Relaxed crystal structures

RbAg3Sc2Te5 (Cmcm), relaxed in r2SCAN:
{"group": "Cmcm", "cell": {"a": 4.411, "b": 16.232, "c": 18.06}, "sites": [["Rb", "4c", 0, 0.4503, 0.25], ["Sc", "8f", 0, 0.3017, 0.598], ["Ag", "8f", 0, 0.0754, 0.5438], ["Ag", "4c", 0, 0.1653, 0.25], ["Te", "8f", 0, 0.0753, 0.118], ["Te", "8f", 0, 0.3194, 0.0653], ["Te", "4c", 0, 0.7668, 0.25]]}

Ba3ScN3 (C2/m), relaxed in r2SCAN:
{"group": "C2/m", "cell": {"a": 7.455, "b": 11.762, "c": 6.988, "beta": 100.41}, "sites": [["Ba", "4g", 0, 0.2512, 0], ["Ba", "4h", 0, 0.1907, 0.5], ["Ba", "4i", 0.6329, 0, 0.349], ["Sc", "4i", 0.1775, 0, 0.1415], ["N", "8j", 0.3149, 0.1461, 0.2715], ["N", "4i", 0.9018, 0, 0.1678]]}

Ba3ScN3 (Cmce), relaxed in r2SCAN:
{"group": "Cmce", "cell": {"a": 16.853, "b": 6.343, "c": 10.899}, "sites": [["Ba", "16g", 0.1828, 0.3719, 0.1365], ["Ba", "8f", 0, 0.1126, 0.3352], ["Sc", "8d", 0.0879, 0, 0], ["N", "16g", 0.3446, 0.296, 0.1174], ["N", "8f", 0, 0.1865, 0.0881]]}

Rb3ScTe3 (C2/m), relaxed in r2SCAN:
{"group": "C2/m", "cell": {"a": 9.943, "b": 15.052, "c": 8.826, "beta": 101.25}, "sites": [["Rb", "4g", 0, 0.2464, 0], ["Rb", "4h", 0, 0.1753, 0.5], ["Rb", "4i", 0.608, 0, 0.3617], ["Sc", "4i", 0.1703, 0, 0.1456], ["Te", "8j", 0.3006, 0.1493, 0.2768], ["Te", "4i", 0.8944, 0, 0.1821]]}

Sr3ScAs3 (Cmce), relaxed in r2SCAN:
{"group": "Cmce", "cell": {"a": 19.468, "b": 6.932, "c": 12.751}, "sites": [["Sr", "16g", 0.1798, 0.3286, 0.1342], ["Sr", "8f", 0, 0.1569, 0.344], ["Sc", "8d", 0.0871, 0, 0], ["As", "16g", 0.3396, 0.283, 0.1214], ["As", "8f", 0, 0.2213, 0.1023]]}

Ba3ScN3 (Pnma), relaxed in r2SCAN:
{"group": "Pnma", "cell": {"a": 11.988, "b": 3.875, "c": 13.117}, "sites": [["Ba", "4c", 0.0863, 0.25, 0.0906], ["Ba", "4c", 0.2738, 0.25, 0.3072], ["Ba", "4c", 0.3696, 0.25, 1.0272], ["Sc", "4c", 0.0298, 0.25, 0.7151], ["N", "4c", 0.0334, 0.25, 0.3348], ["N", "4c", 0.0619, 0.25, 0.8728], ["N", "4c", 0.1914, 0.25, 0.6498]]}

RbCu3Sc2Te5 (Cmcm), relaxed in r2SCAN:
{"group": "Cmcm", "cell": {"a": 4.255, "b": 15.219, "c": 17.658}, "sites": [["Rb", "4c", 0, 0.4437, 0.25], ["Sc", "8f", 0, 0.3068, 0.5921], ["Cu", "8f", 0, 0.079, 0.5291], ["Cu", "4c", 0, 0.1576, 0.25], ["Te", "8f", 0, 0.063, 0.1181], ["Te", "8f", 0, 0.3317, 0.07], ["Te", "4c", 0, 0.7498, 0.25]]}

TlAgSc2Te4 (Cmcm), relaxed in r2SCAN:
{"group": "Cmcm", "cell": {"a": 4.257, "b": 14.427, "c": 15.402}, "sites": [["Tl", "4c", 0, 0.8666, 0.25], ["Ag", "4c", 0, 0.1654, 0.25], ["Sc", "8f", 0, 0.3728, 0.5719], ["Te", "4c", 0, 0.5456, 0.25], ["Te", "8f", 0, 0.2652, 0.4014], ["Te", "4a", 0, 0, 0]]}

Ba3ScBi3 (C2/m), relaxed in r2SCANh:
{"group": "C2/m", "cell": {"a": 9.71, "b": 14.695, "c": 8.705, "beta": 99.35}, "sites": [["Ba", "4g", 0, 0.2316, 0], ["Ba", "4h", 0, 0.17, 0.5], ["Ba", "4i", 0.6068, 0, 0.3564], ["Sc", "4i", 0.1813, 0, 0.14], ["Bi", "8j", 0.3143, 0.1584, 0.2829], ["Bi", "4i", 0.8969, 0, 0.1964]]}

Ba3ScBi3 (C2/m), relaxed in r2SCAN:
{"group": "C2/m", "cell": {"a": 9.717, "b": 14.687, "c": 8.722, "beta": 99.33}, "sites": [["Ba", "4g", 0, 0.2318, 0], ["Ba", "4h", 0, 0.1697, 0.5], ["Ba", "4i", 0.6067, 0, 0.3565], ["Sc", "4i", 0.181, 0, 0.1402], ["Bi", "8j", 0.3141, 0.1587, 0.2832], ["Bi", "4i", 0.8964, 0, 0.1959]]}

Ba3ScBiSb2 (C2/m), relaxed in r2SCAN:
{"group": "C2/m", "cell": {"a": 9.594, "b": 14.506, "c": 8.709, "beta": 99.97}, "sites": [["Ba", "4g", 0, 0.2356, 0], ["Ba", "4h", 0, 0.1718, 0.5], ["Ba", "4i", 0.6065, 0, 0.3609], ["Sc", "4i", 0.1817, 0, 0.1425], ["Sb", "8j", 0.3135, 0.1577, 0.283], ["Bi", "4i", 0.893, 0, 0.1942]]}
